Relaxed point defects in Ga2ZnGeN4 (Pmn21)

Each is one defect in a periodic cell, named by the atoms that it adds and removes. Nearby atoms may have rearranged, and its site needn't be the most stable one. Unless it was free, the lattice is the bulk crystal's, which may come from another functional.

Al in place of one Ge atom (AlGa16Ge7N32Zn8, charge +1), loosely relaxed in r2SCAN:
64
Lattice="6.3952 5.4794 -5.1858 6.3952 -5.4794 -5.1858 -6.3952 5.4794 -5.1858" pbc="T T T"
N 6.393 4.543 -13.509
Ga 4.796 3.631 -12.952
Ga 7.989 3.631 -12.952
N 6.393 1.027 -11.067
N 4.694 3.637 -11.007
N 8.092 3.638 -11.007
N 1.673 3.669 -11.035
N 1.688 9.121 -11.006
N 3.152 0.86 -10.867
N 9.633 0.86 -10.868
N 3.202 6.316 -10.92
Ga 1.515 1.836 -10.424
Ga 4.775 1.819 -10.366
Ga 8.01 1.82 -10.366
Ge 3.19 4.517 -10.357
Zn -0.002 4.607 -10.369
Zn 6.392 4.534 -10.348
Ga 1.6 7.306 -10.344
Zn -0.003 10.055 -10.346
N -0.816 2.066 -8.589
N 0.808 2.066 -8.589
N 3.19 -1.018 -8.497
N 9.594 -1.018 -8.496
N 3.164 4.421 -8.485
N 4.878 1.827 -8.419
N 7.908 1.827 -8.419
N -1.548 7.298 -8.407
N 1.543 7.298 -8.407
N 6.393 -0.848 -8.337
N 6.392 4.59 -8.331
N -0.003 4.759 -8.343
Ga 4.81 -1.853 -7.785
Ga 7.975 -1.853 -7.785
Ge 6.393 0.933 -7.765
Ga -1.512 3.725 -7.775
Ga 1.506 3.725 -7.775
Ga 4.79 3.654 -7.755
Ga 7.995 3.653 -7.755
Zn -3.209 6.356 -7.753
Zn 3.204 6.356 -7.753
Ge -0.003 6.484 -7.754
Zn 3.418 0.748 -7.683
Zn 9.371 0.749 -7.684
Al -0.002 0.716 -7.608
N 6.393 -4.523 -5.983
N 6.393 1.03 -5.901
N 4.718 -1.81 -5.85
N -0.002 0.959 -5.821
N -1.687 3.649 -5.84
N 1.682 3.649 -5.84
N 4.702 3.642 -5.82
N 3.189 0.836 -5.734
Ga 4.875 -3.644 -5.238
Ge 3.201 -0.963 -5.171
Ga -1.585 1.814 -5.187
Ga 1.581 1.814 -5.186
Ga 4.79 1.828 -5.158
Ge -3.207 4.536 -5.186
Ge 3.201 4.536 -5.186
Zn -0.002 4.589 -5.187
N 3.225 -1.058 -3.298
N -1.525 1.809 -3.245
N 1.52 1.809 -3.244
Ge -0.003 0.903 -2.643

Al in place of one Ge atom (AlGa40Ge19N80Zn20, charge -1), relaxed in r2SCAN:
160
Lattice="12.7903 0 0 6.3952 -5.4794 -10.3716 6.3952 10.9588 -5.1858" pbc="T T T"
N 15.987 4.466 -13.679
N 22.384 4.466 -13.679
N 11.276 1.822 -13.607
N 14.307 1.822 -13.606
N 17.676 1.83 -13.609
N 20.698 1.828 -13.608
N 12.79 4.631 -13.515
N 19.186 4.636 -13.519
Ge 12.791 0.942 -12.962
Zn 15.991 0.904 -12.962
Ge 19.186 0.941 -12.96
Zn 22.387 0.903 -12.961
Ga 11.223 3.674 -12.971
Ga 14.358 3.675 -12.971
Ga 17.587 3.664 -12.964
Ga 20.785 3.663 -12.965
Al 12.791 6.416 -12.96
Zn 15.957 6.392 -12.974
Ge 19.186 6.423 -12.962
Zn 22.418 6.392 -12.974
N 12.791 1.01 -11.086
N 19.186 1.011 -11.087
N 12.791 6.49 -11.087
N 19.184 6.491 -11.087
N 8.083 -1.827 -11.019
N 11.102 -1.829 -11.015
N 14.478 -1.829 -11.015
N 17.497 -1.826 -11.019
N 11.101 3.649 -11.015
N 14.479 3.648 -11.016
N 17.502 3.652 -11.017
N 20.869 3.651 -11.017
N 9.593 0.847 -10.924
N 15.988 0.847 -10.925
N 9.591 6.324 -10.924
N 15.987 6.324 -10.924
Ga 11.183 -3.661 -10.367
Ga 14.399 -3.661 -10.367
Ge 9.59 -0.939 -10.363
Zn 12.79 -0.899 -10.375
Ge 15.991 -0.938 -10.363
Zn 19.185 -0.903 -10.369
Ga 11.188 1.828 -10.371
Ga 14.394 1.827 -10.372
Ga 17.583 1.824 -10.37
Ga 20.789 1.823 -10.37
Ge 9.595 4.541 -10.372
Ge 15.985 4.541 -10.372
Zn 12.792 4.609 -10.389
Zn 19.186 4.585 -10.373
Ga 11.212 7.286 -10.382
Ga 14.368 7.288 -10.38
Ga 17.576 7.295 -10.371
Ga 20.793 7.296 -10.372
Ga 7.994 -3.658 -10.336
Ga 17.589 -3.657 -10.336
N 9.593 -1 -8.492
N 15.986 -1 -8.492
N 9.594 4.469 -8.494
N 15.99 4.469 -8.493
N 7.905 -3.651 -8.423
N 11.279 -3.652 -8.423
N 14.304 -3.652 -8.422
N 17.678 -3.65 -8.423
N 7.905 1.83 -8.423
N 11.279 1.829 -8.423
N 14.3 1.83 -8.423
N 17.675 1.829 -8.423
N 11.277 7.309 -8.418
N 14.306 7.31 -8.417
N 17.675 7.31 -8.422
N 20.697 7.309 -8.423
N 6.394 -0.843 -8.333
N 12.79 -0.845 -8.335
N 12.792 4.635 -8.33
N 19.187 4.637 -8.333
Ga 7.986 -1.853 -7.785
Ga 17.592 -1.852 -7.785
Ga 11.19 -1.822 -7.779
Ga 14.389 -1.822 -7.779
Ge 6.395 0.933 -7.775
Zn 9.59 0.899 -7.779
Ge 12.79 0.939 -7.775
Zn 15.988 0.899 -7.779
Ga 7.992 3.658 -7.777
Ga 11.2 3.661 -7.779
Ga 14.385 3.661 -7.778
Ga 17.593 3.658 -7.778
Zn 9.596 6.38 -7.781
Ge 12.791 6.422 -7.777
Zn 15.989 6.38 -7.781
Ge 19.187 6.422 -7.773
Ga 7.988 9.14 -7.773
Ga 11.192 9.136 -7.776
Ga 14.386 9.136 -7.776
Ga 17.59 9.141 -7.773
N 6.395 1.007 -5.9
N 12.79 1.006 -5.902
N 6.394 6.487 -5.899
N 12.79 6.485 -5.898
N 4.705 -1.829 -5.83
N 8.082 -1.828 -5.83
N 11.103 -1.831 -5.831
N 14.475 -1.83 -5.832
N 8.082 3.649 -5.83
N 11.103 3.647 -5.83
N 14.479 3.647 -5.83
N 17.5 3.648 -5.83
N 8.081 9.13 -5.832
N 11.103 9.129 -5.829
N 14.476 9.129 -5.829
N 17.499 9.13 -5.831
N 9.592 0.844 -5.74
N 15.987 0.843 -5.74
N 9.59 6.323 -5.74
N 15.988 6.322 -5.739
Zn 6.394 -0.912 -5.192
Ge 9.588 -0.945 -5.184
Zn 12.789 -0.907 -5.186
Ge 15.99 -0.946 -5.183
Ga 4.792 1.815 -5.184
Ga 7.998 1.816 -5.184
Ga 11.187 1.815 -5.182
Ga 14.393 1.815 -5.182
Ge 9.593 4.539 -5.18
Ge 15.989 4.538 -5.18
Zn 6.396 4.578 -5.182
Zn 12.792 4.576 -5.184
Ga 7.996 7.304 -5.178
Ga 11.187 7.299 -5.185
Ga 14.392 7.3 -5.184
Ga 17.582 7.304 -5.179
Ge 9.591 10.021 -5.179
Ge 15.99 10.021 -5.178
Zn 6.395 10.07 -5.151
Zn 12.79 10.058 -5.185
N 3.196 -1.008 -3.308
N 9.593 -1.007 -3.308
N 9.592 4.471 -3.307
N 15.988 4.469 -3.307
N 4.884 1.828 -3.237
N 7.905 1.829 -3.238
N 11.28 1.83 -3.24
N 14.299 1.83 -3.24
N 6.394 -0.846 -3.147
N 12.789 -0.845 -3.15
N 6.395 4.632 -3.145
N 12.79 4.635 -3.147
Zn 3.192 0.901 -2.591
Ge 6.394 0.937 -2.587
Zn 9.594 0.902 -2.591
Ge 12.789 0.939 -2.581
Ga 4.799 3.658 -2.589
Ga 7.99 3.658 -2.589
Ga 11.194 3.657 -2.587
Ga 14.385 3.657 -2.586
N 6.395 1.011 -0.714
N 12.791 1.014 -0.719
N 3.197 0.844 -0.559
N 9.594 0.844 -0.559
